Relaxed point defects in OsZn15C16O48 (R-3)

Each is one defect in a periodic cell, named by the atoms that it adds and removes. Nearby atoms may have rearranged, and its site needn't be the most stable one. Unless it was free, the lattice is the bulk crystal's, which may come from another functional.

One interstitial C atom (C17O48OsZn15, charge +1, atomic moments summing to 1 μB), loosely relaxed in r2SCAN:
81
Lattice="-4.6593 -8.0701 0 -9.3186 0 0 -4.6593 -2.69 -9.9439" pbc="T T T"
Zn -11.638 -6.728 -9.924
Zn -16.18 -6.625 -9.854
Zn -9.303 -2.687 -9.921
Os -9.284 -10.713 -9.824
C -16.225 -9.424 -8.657
C -11.624 -9.413 -8.665
O -8.223 -9.391 -8.671
O -10.975 -8.31 -8.692
O -13.304 -6.568 -8.664
O -10.559 -5.39 -8.667
C -9.271 -5.384 -8.667
O -8.625 -4.266 -8.691
O -10.965 -2.481 -8.678
O -6.29 -2.482 -8.66
O -12.893 -9.456 -8.636
O -15.602 -8.312 -8.637
O -8.614 -6.497 -8.64
C -13.913 -5.438 -8.62
O -5.882 -5.377 -8.632
O -13.236 -4.346 -8.585
Zn -13.957 -8.084 -7.377
Zn -9.307 -8.031 -7.378
Zn -11.61 -4.089 -7.374
Zn -6.979 -4.091 -7.377
O -14.602 -9.671 -6.221
O -9.962 -9.647 -6.201
O -12.285 -7.884 -6.201
O -7.628 -7.872 -6.208
C -11.664 -6.755 -6.184
O -15.032 -6.72 -6.238
O -10.376 -6.736 -6.19
C -6.998 -6.746 -6.223
O -12.318 -5.647 -6.169
O -7.669 -5.644 -6.229
O -9.954 -3.826 -6.212
O -5.296 -3.81 -6.194
O -12.684 -2.701 -6.2
C -9.302 -2.711 -6.212
O -8.015 -2.727 -6.193
C -4.658 -2.695 -6.196
Zn -9.358 -5.346 -4.996
Zn -11.652 -1.39 -5.003
Zn -7.03 -1.392 -4.951
Zn -4.688 -5.404 -4.932
O -5.958 -8.129 -3.898
O -6.44 -5.14 -3.91
C -14.002 -8.117 -3.774
C -9.435 -8.114 -3.755
O -13.336 -7.008 -3.774
O -8.843 -6.963 -3.831
C -7.042 -4.028 -3.769
O -10.713 -8.134 -3.706
O -11.033 -5.151 -3.707
C -11.686 -4.037 -3.698
O -8.337 -4.024 -3.719
O -3.657 -4.047 -3.691
O -11.046 -2.92 -3.708
O -6.389 -2.916 -3.68
O -8.685 -1.158 -3.656
O -4.068 -1.11 -3.709
Zn -7.305 -6.777 -2.75
Zn -11.658 -6.7 -2.511
Zn -9.342 -2.704 -2.479
Zn -4.663 -2.674 -2.499
O -5.682 -6.503 -1.963
O -7.643 -8.257 -1.19
O -9.968 -6.472 -1.237
C -9.309 -5.357 -1.219
O -8.023 -5.382 -1.227
O -12.505 -5.178 -1.196
O -9.932 -4.225 -1.209
O -7.641 -2.443 -1.166
O -2.914 -2.415 -1.244
C -6.983 -1.351 -1.17
O -5.71 -1.314 -1.239
C -2.327 -1.283 -1.178
O -12.293 -8.27 -1.119
O -5.166 -4.12 -1.073
O -10.328 -1.292 -1.09
C -4.434 -5.152 -0.954
C -5.05 -6.509 -0.896

O in place of one Zn atom (C16O49OsZn14, charge -2), loosely relaxed in r2SCAN:
80
Lattice="-4.6593 -8.0701 0 -9.3186 0 0 -4.6593 -2.69 -9.9439" pbc="T T T"
Zn -11.636 -6.732 -9.923
Zn -9.29 -2.732 -9.911
O -5.934 -5.413 -8.883
O -13.268 -4.37 -8.874
O -6.415 -2.459 -8.887
C -13.971 -5.446 -8.783
C -16.301 -9.429 -8.663
O -12.974 -9.425 -8.682
C -11.679 -9.423 -8.743
O -8.278 -9.416 -8.707
O -11.043 -8.29 -8.666
O -13.337 -6.574 -8.704
O -8.655 -6.526 -8.661
O -10.568 -5.373 -8.712
C -9.286 -5.391 -8.675
O -8.608 -4.297 -8.652
O -11.003 -2.482 -8.667
O -15.669 -8.313 -8.627
Zn -9.403 -8.037 -7.456
Zn -13.901 -8.08 -7.424
Zn -11.709 -3.988 -7.401
Zn -6.863 -4.251 -7.31
O -5.169 -3.412 -6.836
O -12.188 -5.566 -6.353
O -5.41 -5.464 -6.324
C -4.578 -2.464 -6.325
O -14.547 -9.635 -6.208
C -7.208 -6.821 -6.159
O -5.897 -6.818 -6.243
C -11.629 -6.672 -6.218
O -7.838 -5.723 -6.155
O -9.934 -3.791 -6.216
C -9.26 -2.697 -6.224
O -7.97 -2.722 -6.244
O -12.605 -2.557 -6.151
O -7.743 -7.965 -6.132
O -12.318 -7.785 -6.149
O -10.331 -6.758 -6.136
O -9.875 -9.432 -6.044
Zn -11.648 -9.398 -4.967
Zn -9.411 -5.364 -4.888
Zn -11.592 -1.387 -4.868
O -8.304 -4.024 -3.752
O -6.345 -2.946 -3.808
C -9.317 -8.082 -3.653
O -5.94 -8.103 -3.7
O -8.687 -6.958 -3.668
O -11.016 -5.181 -3.684
C -6.996 -4.073 -3.699
C -11.671 -4.049 -3.663
O -10.962 -2.952 -3.719
O -8.666 -1.156 -3.723
C -13.952 -8.082 -3.632
O -10.604 -8.096 -3.641
O -3.598 -4.039 -3.586
O -3.995 -1.113 -3.633
O -13.345 -7 -3.478
O -6.382 -5.15 -3.531
Zn -4.695 -2.741 -2.569
Zn -11.659 -6.717 -2.471
Zn -6.957 -6.744 -2.502
Zn -9.296 -2.718 -2.508
O -9.957 -4.289 -1.253
O -7.582 -2.51 -1.28
O -2.982 -2.474 -1.251
O -10.362 -1.381 -1.269
C -2.34 -1.366 -1.256
O -12.203 -8.337 -1.161
O -7.631 -8.311 -1.247
O -9.975 -6.518 -1.186
O -12.686 -5.396 -1.17
C -9.316 -5.408 -1.211
O -8.033 -5.417 -1.191
C -4.656 -5.359 -1.181
O -5.28 -4.234 -1.192
C -6.93 -1.396 -1.228
O -5.642 -1.398 -1.236
O -5.342 -6.449 -1.13
Zn -11.648 -4.06 -0.021
Os -9.311 -0.029 -0.029

O in place of one Zn atom (C16O49OsZn14, charge -3, atomic moments summing to 0.8 μB), loosely relaxed in r2SCAN:
80
Lattice="-4.6593 -8.0701 0 -9.3186 0 0 -4.6593 -2.69 -9.9439" pbc="T T T"
O -8.719 -6.537 -8.869
C -9.308 -5.391 -8.87
O -10.593 -5.325 -8.888
O -8.604 -4.316 -8.909
O -11.031 -8.343 -8.767
O -11.026 -2.427 -8.788
C -16.304 -9.387 -8.712
C -11.682 -9.436 -8.705
O -8.285 -9.356 -8.739
C -13.954 -5.405 -8.694
O -5.909 -5.39 -8.746
O -13.279 -4.296 -8.735
O -6.401 -2.507 -8.741
O -12.97 -9.455 -8.611
O -15.679 -8.261 -8.612
O -13.291 -6.511 -8.607
Zn -13.982 -8.073 -7.364
Zn -9.253 -8.041 -7.426
Zn -11.638 -4.121 -7.412
Zn -7.06 -4.012 -7.419
O -9.878 -3.661 -6.782
O -10.488 -6.752 -6.687
O -7.578 -5.707 -6.629
C -9.302 -2.656 -6.352
O -9.97 -9.66 -6.309
C -11.672 -6.752 -6.326
C -6.971 -6.74 -6.309
O -5.283 -3.822 -6.307
O -12.683 -2.682 -6.311
C -4.653 -2.699 -6.307
O -7.628 -7.865 -6.174
O -12.317 -5.619 -6.194
O -8.003 -2.67 -6.187
O -14.593 -9.596 -6.122
O -12.348 -7.858 -6.121
O -14.99 -6.773 -6.131
Zn -13.968 -5.392 -4.982
O -9.466 -5.165 -4.978
Zn -11.639 -1.361 -4.978
Zn -6.98 -1.356 -4.976
O -10.611 -8.076 -3.782
O -6.307 -5.163 -3.776
O -3.652 -3.993 -3.829
O -6.272 -2.916 -3.831
O -4.028 -1.156 -3.825
C -9.308 -8.082 -3.652
O -13.34 -6.954 -3.651
O -11.023 -2.894 -3.749
C -13.97 -8.078 -3.648
O -5.939 -8.092 -3.645
C -11.678 -4.019 -3.606
C -6.941 -4.026 -3.613
O -8.651 -1.116 -3.639
O -8.715 -7.038 -3.341
O -11.093 -5.032 -3.2
O -8.111 -4.033 -3.218
Zn -4.655 -2.686 -2.584
Zn -11.58 -6.772 -2.525
Zn -6.995 -6.651 -2.532
Zn -9.382 -2.745 -2.544
O -5.348 -4.257 -1.334
O -2.96 -2.507 -1.343
C -2.334 -1.381 -1.255
O -5.67 -1.31 -1.349
O -12.243 -8.265 -1.219
O -7.616 -8.338 -1.208
O -5.365 -6.474 -1.212
O -12.735 -5.385 -1.172
C -4.688 -5.365 -1.241
O -7.608 -2.426 -1.174
O -10.356 -1.416 -1.207
C -6.957 -1.334 -1.249
O -10.005 -6.47 -1.08
O -8.025 -5.458 -1.06
C -9.309 -5.388 -1.083
O -9.891 -4.24 -1.052
Zn -11.644 -4.042 -0.008
Zn -6.989 -4.039 -0.004
Os -9.31 -0.001 0.001
Zn -4.655 -0.009 -0.004

O in place of one Os atom (C16O49Zn15, charge -2), loosely relaxed in r2SCAN:
80
Lattice="-4.6593 -8.0701 0 -9.3186 0 0 -4.6593 -2.69 -9.9439" pbc="T T T"
Zn -11.704 -6.773 -9.854
Zn -16.248 -6.667 -9.872
C -16.325 -9.405 -8.663
O -12.963 -9.397 -8.74
C -11.66 -9.446 -8.661
O -15.636 -8.294 -8.735
O -11.01 -8.312 -8.739
O -13.378 -6.516 -8.71
O -5.956 -5.358 -8.675
O -10.998 -2.456 -8.737
O -8.669 -6.492 -8.633
C -13.97 -5.35 -8.638
O -10.613 -5.404 -8.587
C -9.329 -5.384 -8.618
O -8.697 -4.261 -8.617
O -8.247 -9.409 -8.507
O -13.342 -4.278 -8.525
O -6.373 -2.444 -8.502
Zn -14 -8.069 -7.499
Zn -9.357 -8.106 -7.486
Zn -11.662 -3.971 -7.503
Zn -6.978 -4.036 -7.467
O -12.285 -7.855 -6.294
O -15.047 -6.706 -6.253
O -14.663 -9.637 -6.234
O -7.658 -7.821 -6.173
C -11.653 -6.73 -6.23
O -10.361 -6.742 -6.199
C -7.016 -6.71 -6.202
O -12.285 -5.614 -6.203
O -7.655 -5.585 -6.179
O -10.003 -3.796 -6.182
C -9.351 -2.682 -6.194
O -8.069 -2.686 -6.167
O -9.964 -9.633 -6.139
O -5.339 -3.792 -6.135
O -12.707 -2.712 -6.129
C -4.676 -2.685 -6.147
Zn -11.687 -9.389 -4.958
Zn -4.684 -5.367 -5.002
Zn -2.341 -1.343 -4.957
Zn -9.374 -5.364 -4.945
O -13.343 -6.964 -3.952
C -14.013 -8.052 -3.789
O -10.615 -8.06 -3.791
C -9.345 -8.051 -3.753
O -5.99 -8.037 -3.764
O -8.738 -1.116 -3.794
O -8.701 -6.929 -3.749
O -11.06 -5.189 -3.684
O -6.369 -5.129 -3.722
C -11.679 -4.058 -3.7
O -3.659 -4.054 -3.675
O -8.3 -4.007 -3.705
C -7.007 -4.014 -3.71
O -11.03 -2.954 -3.74
O -6.369 -2.892 -3.701
O -4.004 -1.084 -3.709
Zn -7.051 -6.795 -2.501
Zn -4.595 -2.642 -2.5
Zn -9.232 -2.655 -2.403
Zn -11.887 -6.751 -2.345
O -7.379 -0.476 -1.586
O -13.76 -7.379 -1.443
O -5.324 -6.249 -1.395
O -10.371 -1.469 -1.352
O -10.011 -6.534 -1.276
C -9.347 -5.43 -1.273
O -8.053 -5.449 -1.283
O -9.961 -4.3 -1.258
C -6.822 -1.519 -1.27
O -7.575 -8.317 -1.214
O -3.38 -5.195 -1.162
C -4.641 -5.142 -1.219
O -5.334 -4.09 -1.153
O -7.532 -2.61 -1.175
O -3.018 -2.478 -1.168
C -2.29 -1.4 -1.25
O -5.535 -1.543 -1.081
Zn -4.642 -0.022 -0.013

O in place of one C atom (C15O49OsZn15, charge -2), loosely relaxed in r2SCAN:
80
Lattice="-4.6593 -8.0701 0 -9.3186 0 0 -4.6593 -2.69 -9.9439" pbc="T T T"
Zn -11.679 -6.646 -9.931
Zn -9.299 -2.722 -9.911
Zn -7.04 -6.669 -9.811
O -11.124 -10.472 -9.038
C -11.706 -9.322 -8.853
O -11.06 -8.229 -8.897
O -8.271 -9.371 -8.832
O -13.304 -4.278 -8.85
O -8.694 -4.282 -8.781
C -16.306 -9.397 -8.743
O -12.988 -9.372 -8.676
O -15.669 -8.277 -8.661
C -14.005 -5.366 -8.732
O -10.649 -5.361 -8.663
C -9.342 -5.369 -8.688
O -5.956 -5.321 -8.71
O -11.003 -2.443 -8.747
O -13.353 -6.484 -8.649
O -8.734 -6.511 -8.638
Zn -11.694 -4.029 -7.478
Zn -9.394 -8.233 -7.374
Zn -13.99 -8.067 -7.419
Zn -6.429 -3.226 -7.216
O -10.48 -9.544 -6.599
O -12.563 -2.637 -6.363
O -14.616 -9.684 -6.221
O -7.695 -7.882 -6.205
O -15.058 -6.826 -6.182
C -7.035 -6.763 -6.167
O -10.384 -6.74 -6.164
O -5.073 -4.131 -6.223
O -9.973 -3.851 -6.221
C -9.324 -2.745 -6.189
O -12.402 -7.731 -6.13
C -11.667 -6.677 -6.149
O -7.619 -5.643 -6.095
O -12.246 -5.529 -6.11
O -8.054 -2.748 -6.092
O -4.305 -3.144 -5.528
Zn -11.662 -1.398 -5.052
Zn -11.528 -9.359 -5.044
Zn -9.299 -5.399 -5.016
Zn -13.983 -5.552 -4.927
O -4.006 -1.141 -3.766
C -13.957 -8.131 -3.682
O -10.589 -8.086 -3.672
C -9.301 -8.09 -3.713
O -5.925 -8.134 -3.716
O -8.656 -6.979 -3.702
O -10.899 -5.205 -3.668
O -6.323 -5.188 -3.67
O -8.262 -4.083 -3.683
C -6.973 -4.07 -3.7
O -10.992 -2.968 -3.713
O -6.332 -2.96 -3.733
O -8.628 -1.156 -3.694
O -13.326 -6.997 -3.648
C -11.592 -4.109 -3.627
O -3.533 -4.194 -3.475
Zn -4.631 -2.726 -2.566
Zn -6.988 -6.743 -2.486
Zn -9.307 -2.73 -2.503
Zn -11.627 -6.71 -2.444
O -7.666 -8.334 -1.335
O -5.314 -6.448 -1.278
O -5.289 -4.226 -1.255
O -7.613 -2.476 -1.276
O -2.982 -2.495 -1.267
O -10.38 -1.39 -1.265
C -6.937 -1.375 -1.271
O -5.656 -1.385 -1.292
C -2.355 -1.377 -1.288
O -12.208 -8.309 -1.224
O -9.963 -6.504 -1.201
O -12.682 -5.371 -1.16
C -9.324 -5.381 -1.215
O -8.039 -5.382 -1.238
C -4.647 -5.337 -1.233
O -9.971 -4.267 -1.206
Os -13.983 -8.051 -0.094

O in place of one C atom (C15O49OsZn15, charge -4), loosely relaxed in r2SCAN:
80
Lattice="-4.6593 -8.0701 0 -9.3186 0 0 -4.6593 -2.69 -9.9439" pbc="T T T"
Zn -7.008 -6.693 -9.91
Zn -13.676 -10.583 -9.706
Zn -11.842 -6.649 -9.746
O -15.19 -5.348 -9.275
O -11.068 -10.487 -8.976
O -10.926 -8.155 -8.867
O -13.234 -4.253 -8.882
O -8.243 -9.42 -8.774
O -8.669 -4.236 -8.818
C -16.272 -9.406 -8.696
O -8.689 -6.446 -8.693
C -9.327 -5.307 -8.724
O -10.935 -2.429 -8.699
O -15.671 -8.27 -8.624
O -10.621 -5.32 -8.65
O -13.369 -6.49 -8.476
C -14.136 -5.304 -8.488
O -12.84 -9.308 -8.353
C -11.462 -9.293 -8.362
Zn -9.359 -8.014 -7.548
Zn -11.817 -3.981 -7.502
Zn -13.994 -8.007 -7.362
O -5.242 -4.997 -7.196
Zn -5.954 -3.273 -7.204
O -10.814 -9.387 -7.017
O -7.802 -7.988 -6.218
O -9.973 -3.867 -6.243
O -12.712 -2.763 -6.161
O -14.61 -9.713 -6.15
C -7.099 -6.885 -6.073
O -10.387 -6.746 -6.136
C -11.669 -6.645 -6.053
C -9.308 -2.769 -6.138
O -12.424 -7.675 -5.957
O -7.666 -5.755 -6.028
O -12.201 -5.483 -6.024
O -8.042 -2.8 -5.991
O -15.15 -7.018 -5.948
O -4.705 -3.113 -5.543
Zn -4.739 -5.191 -5.236
Zn -11.674 -9.369 -5.077
Zn -9.322 -5.378 -4.995
Zn -11.696 -1.493 -5.026
O -10.595 -8.115 -3.758
O -6.292 -5.125 -3.765
C -9.303 -8.095 -3.723
O -5.961 -8.124 -3.656
O -8.681 -6.974 -3.67
O -10.917 -5.239 -3.66
C -6.992 -4.037 -3.716
O -10.925 -3.004 -3.734
O -6.404 -2.897 -3.727
O -8.659 -1.121 -3.677
O -3.991 -1.131 -3.748
C -13.99 -8.081 -3.632
O -13.375 -6.958 -3.58
C -11.577 -4.116 -3.645
O -8.273 -4.103 -3.641
O -3.518 -4.148 -3.536
Zn -4.645 -2.718 -2.584
Zn -6.942 -6.71 -2.484
Zn -11.66 -6.753 -2.435
Zn -9.283 -2.696 -2.42
O -2.955 -2.447 -1.391
O -10.373 -1.295 -1.393
O -7.661 -8.283 -1.315
O -5.307 -6.424 -1.266
O -9.946 -4.338 -1.342
O -5.272 -4.21 -1.312
O -7.574 -2.516 -1.26
C -6.896 -1.408 -1.273
O -5.63 -1.404 -1.334
C -2.344 -1.326 -1.348
O -12.185 -8.343 -1.233
O -12.667 -5.365 -1.153
C -9.293 -5.429 -1.243
O -8.006 -5.424 -1.208
C -4.647 -5.318 -1.248
O -9.932 -6.554 -1.15
Os -13.954 -8.071 -0.125

O in place of one C atom (C15O49OsZn15, charge +1, atomic moments summing to 1 μB), loosely relaxed in r2SCAN:
80
Lattice="-4.6593 -8.0701 0 -9.3186 0 0 -4.6593 -2.69 -9.9439" pbc="T T T"
Zn -7.035 -6.742 -9.923
Zn -9.322 -2.699 -9.941
O -8.307 -9.46 -8.758
O -13.365 -4.258 -8.774
C -16.306 -9.454 -8.721
O -12.94 -9.423 -8.671
C -11.663 -9.406 -8.697
O -15.706 -8.33 -8.671
O -10.996 -8.316 -8.701
O -13.324 -6.488 -8.69
C -14.005 -5.409 -8.718
O -10.614 -5.387 -8.708
C -9.323 -5.39 -8.686
O -5.966 -5.409 -8.684
O -8.673 -4.274 -8.716
O -11.016 -2.496 -8.711
O -6.374 -2.494 -8.726
O -8.675 -6.503 -8.635
Zn -13.986 -8.056 -7.423
Zn -9.328 -8.047 -7.422
Zn -11.629 -4.062 -7.424
Zn -7.019 -4.064 -7.416
O -5.295 -3.811 -6.254
O -12.688 -2.676 -6.277
C -4.66 -2.689 -6.256
O -14.62 -9.64 -6.222
O -9.972 -9.644 -6.248
O -12.299 -7.841 -6.208
O -7.636 -7.846 -6.206
O -15.021 -6.726 -6.201
C -11.659 -6.722 -6.214
O -10.371 -6.717 -6.207
C -6.99 -6.73 -6.199
O -12.312 -5.609 -6.23
O -7.637 -5.613 -6.19
O -9.955 -3.805 -6.227
C -9.314 -2.686 -6.224
O -8.026 -2.687 -6.223
Zn -16.302 -9.412 -4.993
Zn -11.66 -9.404 -4.983
Zn -9.32 -5.367 -4.985
Zn -4.662 -5.369 -4.949
O -10.988 -5.115 -3.771
C -11.633 -3.995 -3.778
O -3.595 -3.978 -3.827
O -6.356 -2.908 -3.776
O -4.021 -1.094 -3.758
C -13.976 -8.072 -3.703
O -10.619 -8.054 -3.721
O -5.948 -8.084 -3.711
C -9.33 -8.048 -3.736
O -13.338 -6.952 -3.71
O -8.688 -6.933 -3.728
O -6.338 -5.142 -3.717
O -8.279 -4.041 -3.731
C -6.991 -4.029 -3.741
O -10.982 -2.88 -3.744
O -8.661 -1.115 -3.682
Zn -4.672 -2.626 -2.582
Zn -11.611 -6.663 -2.541
Zn -7.008 -6.73 -2.534
Zn -9.316 -2.729 -2.52
O -4.557 -5.167 -1.756
O -2.956 -2.503 -1.283
O -5.735 -1.304 -1.268
O -12.314 -8.276 -1.158
O -7.665 -8.348 -1.241
O -9.943 -6.494 -1.22
O -12.578 -5.378 -1.249
C -9.292 -5.378 -1.226
O -7.996 -5.39 -1.236
O -9.934 -4.262 -1.223
O -5.176 -4.042 -1.217
O -7.65 -2.461 -1.229
C -7.009 -1.356 -1.222
C -2.364 -1.38 -1.211
O -5.523 -6.884 -1.089
O -10.363 -1.405 -1.125
Os -4.724 -8.043 -0.025
Zn -6.922 -4.072 -0.027

Zn in place of one O atom (C16O47OsZn16, charge +2), loosely relaxed in r2SCAN:
80
Lattice="-4.6593 -8.0701 0 -9.3186 0 0 -4.6593 -2.69 -9.9439" pbc="T T T"
Zn -16.307 -6.769 -9.927
Zn -9.256 -2.646 -9.079
O -8.312 -9.388 -8.781
O -10.571 -5.338 -8.755
O -13.347 -4.291 -8.771
C -16.349 -9.421 -8.701
C -11.62 -9.315 -8.66
O -15.656 -8.347 -8.689
O -10.947 -8.236 -8.699
O -8.686 -6.559 -8.719
O -13.329 -6.51 -8.702
C -13.996 -5.407 -8.73
C -9.297 -5.438 -8.699
O -5.966 -5.417 -8.713
O -8.563 -4.355 -8.652
O -6.442 -2.419 -8.748
O -12.915 -9.228 -8.56
O -11.097 -2.512 -8.646
Zn -9.304 -8.085 -7.425
Zn -13.982 -7.975 -7.354
Zn -11.714 -4.097 -7.424
Zn -6.911 -4.091 -7.389
O -12.686 -2.676 -6.259
O -9.981 -9.657 -6.244
O -14.597 -9.646 -6.179
O -7.616 -7.874 -6.239
O -15.025 -6.732 -6.179
C -11.626 -6.743 -6.196
O -10.342 -6.732 -6.216
C -6.999 -6.749 -6.21
O -12.29 -5.635 -6.23
O -7.642 -5.635 -6.219
O -9.968 -3.812 -6.22
O -5.274 -3.824 -6.242
C -9.31 -2.704 -6.187
O -8.02 -2.719 -6.207
C -4.654 -2.689 -6.249
O -12.274 -7.854 -6.144
Zn -13.978 -5.421 -5.009
Zn -9.293 -5.364 -5.011
Zn -11.609 -1.371 -5.002
Zn -7.015 -1.36 -4.969
C -9.273 -8.072 -3.827
O -8.622 -6.973 -3.844
O -10.936 -5.18 -3.757
O -12.879 -4.114 -3.849
C -11.586 -4.071 -3.783
O -6.338 -2.913 -3.762
O -3.996 -1.144 -3.804
C -13.997 -8.093 -3.664
O -10.566 -8.08 -3.681
O -5.968 -8.106 -3.662
O -13.373 -6.962 -3.692
O -6.33 -5.141 -3.745
O -8.273 -4.031 -3.714
C -6.991 -4.035 -3.74
O -10.985 -2.942 -3.729
O -8.674 -1.129 -3.651
Zn -4.618 -2.927 -2.714
Zn -6.979 -6.699 -2.531
Zn -11.76 -6.614 -2.528
Zn -9.326 -2.709 -2.456
Zn -5.148 -0.58 -1.537
O -7.866 -8.36 -1.256
O -10.03 -6.56 -1.314
O -8.063 -5.462 -1.253
O -12.748 -5.35 -1.256
C -9.344 -5.446 -1.274
O -5.368 -4.227 -1.301
O -3.117 -2.53 -1.331
C -2.498 -1.405 -1.255
C -6.994 -1.28 -1.276
O -12.333 -8.261 -1.162
O -5.396 -6.444 -1.196
C -4.717 -5.344 -1.247
O -9.982 -4.324 -1.242
O -7.569 -2.419 -1.245
O -1.222 -1.369 -1.17
Zn -7.013 -4.016 -0.012
Os -0.068 -0.006 -0.022

Zn in place of one O atom (C16O47OsZn16, charge -2), loosely relaxed in r2SCAN:
80
Lattice="-4.6593 -8.0701 0 -9.3186 0 0 -4.6593 -2.69 -9.9439" pbc="T T T"
Zn -9.307 -2.784 -9.363
O -8.303 -9.288 -8.81
O -11.03 -8.267 -8.755
O -8.69 -6.569 -8.767
O -6.429 -2.451 -8.761
C -11.673 -9.375 -8.664
O -15.651 -8.254 -8.713
O -13.33 -6.488 -8.659
C -13.985 -5.38 -8.693
O -10.581 -5.365 -8.73
O -5.955 -5.375 -8.669
O -13.316 -4.273 -8.736
C -16.34 -9.344 -8.634
C -9.302 -5.451 -8.598
O -12.949 -9.372 -8.481
O -11.09 -2.381 -8.406
O -8.644 -4.389 -8.32
Zn -9.354 -8.09 -7.479
Zn -14.021 -8.045 -7.401
Zn -11.634 -4.064 -7.429
Zn -6.945 -4.033 -7.363
O -10.024 -9.698 -6.403
O -10.367 -6.683 -6.382
O -7.62 -7.864 -6.326
O -12.288 -7.822 -6.253
C -11.648 -6.715 -6.285
O -12.717 -2.69 -6.287
C -4.674 -2.705 -6.308
O -15.024 -6.737 -6.208
C -7.001 -6.748 -6.228
O -12.299 -5.595 -6.23
O -7.637 -5.638 -6.151
O -5.299 -3.843 -6.236
O -14.633 -9.643 -6.098
O -9.973 -3.811 -6.096
C -9.331 -2.697 -6.094
O -8.036 -2.689 -6.106
Zn -13.981 -5.41 -4.995
Zn -11.579 -9.37 -4.938
Zn -7.086 -9.378 -4.944
Zn -9.304 -5.6 -4.883
O -10.668 -7.936 -3.988
O -4.117 -1.268 -3.97
C -14.007 -8.093 -3.753
O -5.964 -8.095 -3.762
O -13.379 -6.959 -3.773
O -10.968 -5.156 -3.783
O -3.582 -4.083 -3.84
C -11.606 -4.048 -3.785
O -6.349 -2.953 -3.8
O -8.603 -7.031 -3.731
O -6.326 -5.176 -3.746
O -8.269 -4.087 -3.69
C -6.985 -4.063 -3.746
O -11.001 -2.922 -3.719
O -8.677 -1.121 -3.726
C -9.383 -8.161 -3.401
Zn -4.553 -2.721 -2.703
Zn -11.69 -6.786 -2.646
Zn -7.077 -6.689 -2.528
Zn -9.254 -2.699 -2.51
C -7.01 -1.331 -1.477
Zn -5.153 -0.548 -1.511
O -7.378 -8.289 -1.429
O -10.122 -6.322 -1.409
O -5.3 -4.172 -1.366
O -12.347 -8.277 -1.271
O -12.693 -5.321 -1.338
C -9.386 -5.31 -1.281
C -4.657 -5.303 -1.308
O -2.95 -2.436 -1.286
C -2.218 -1.356 -1.32
O -5.337 -6.396 -1.223
O -8.093 -5.4 -1.187
O -9.937 -4.134 -1.208
O -7.647 -2.442 -1.198
O -10.249 -1.487 -1.174
Zn -11.644 -4.012 -0.063
Zn -7.002 -3.986 -0.079
Os -4.664 -8.044 -0.018

Zn in place of one O atom (C16O47OsZn16, charge -4), loosely relaxed in r2SCAN:
80
Lattice="-4.6593 -8.0701 0 -9.3186 0 0 -4.6593 -2.69 -9.9439" pbc="T T T"
Os -4.657 -2.677 -9.884
Zn -9.406 -2.81 -9.708
O -8.294 -9.287 -8.777
C -11.728 -9.423 -8.679
O -11.078 -8.321 -8.712
O -15.653 -8.236 -8.684
O -10.601 -5.373 -8.665
O -13.281 -4.298 -8.707
O -6.465 -2.491 -8.742
O -13.019 -9.428 -8.603
C -16.329 -9.342 -8.625
O -13.307 -6.514 -8.631
O -8.674 -6.521 -8.624
C -13.96 -5.397 -8.637
O -5.915 -5.393 -8.582
C -9.315 -5.412 -8.54
O -11.057 -2.377 -8.476
O -8.698 -4.315 -8.331
Zn -9.373 -8.102 -7.476
Zn -14.006 -8.091 -7.422
Zn -11.624 -4.046 -7.433
Zn -6.988 -4.01 -7.384
O -10.077 -9.739 -6.505
O -7.612 -7.82 -6.369
O -10.364 -6.703 -6.374
O -12.732 -2.66 -6.377
C -4.691 -2.719 -6.399
O -12.285 -7.846 -6.268
C -11.647 -6.731 -6.295
O -5.278 -3.874 -6.323
O -15.008 -6.732 -6.21
C -6.989 -6.721 -6.245
O -12.296 -5.621 -6.247
O -8.093 -2.661 -6.182
O -14.69 -9.639 -6.131
O -7.611 -5.602 -6.137
O -10.017 -3.805 -6.08
C -9.37 -2.69 -6.128
Zn -4.701 -5.427 -4.997
Zn -7.08 -9.368 -4.935
Zn -11.509 -9.283 -4.883
Zn -9.317 -5.603 -4.872
O -8.863 -9.106 -4.348
O -12.833 -4.096 -4.08
O -6.401 -2.984 -4.111
O -10.689 -7.782 -3.978
C -7.024 -4.054 -3.858
C -13.994 -8.078 -3.785
O -5.955 -8.077 -3.779
O -13.36 -6.954 -3.794
C -11.569 -4.043 -3.843
O -8.678 -1.115 -3.787
O -8.585 -6.942 -3.657
O -10.914 -5.126 -3.693
O -6.326 -5.145 -3.709
O -8.305 -4.081 -3.702
O -11.02 -2.888 -3.682
C -9.356 -8.126 -3.478
Zn -4.514 -2.833 -2.876
Zn -11.626 -6.814 -2.509
Zn -7.057 -6.706 -2.462
Zn -9.238 -2.684 -2.495
Zn -5.162 -1.034 -1.779
C -7.049 -1.261 -1.486
O -7.387 -8.259 -1.276
O -5.295 -6.545 -1.295
O -12.693 -5.366 -1.299
O -10.17 -1.376 -1.272
O -12.409 -8.227 -1.212
O -10.057 -6.326 -1.249
C -4.668 -5.409 -1.153
C -9.352 -5.286 -1.218
O -8.058 -5.337 -1.175
O -9.929 -4.121 -1.184
O -7.673 -2.398 -1.173
C -2.155 -1.305 -1.101
O -5.312 -4.351 -0.952
O -2.802 -2.334 -0.773
Zn -11.657 -4.068 -0.03
Zn -7.022 -3.928 -0.043
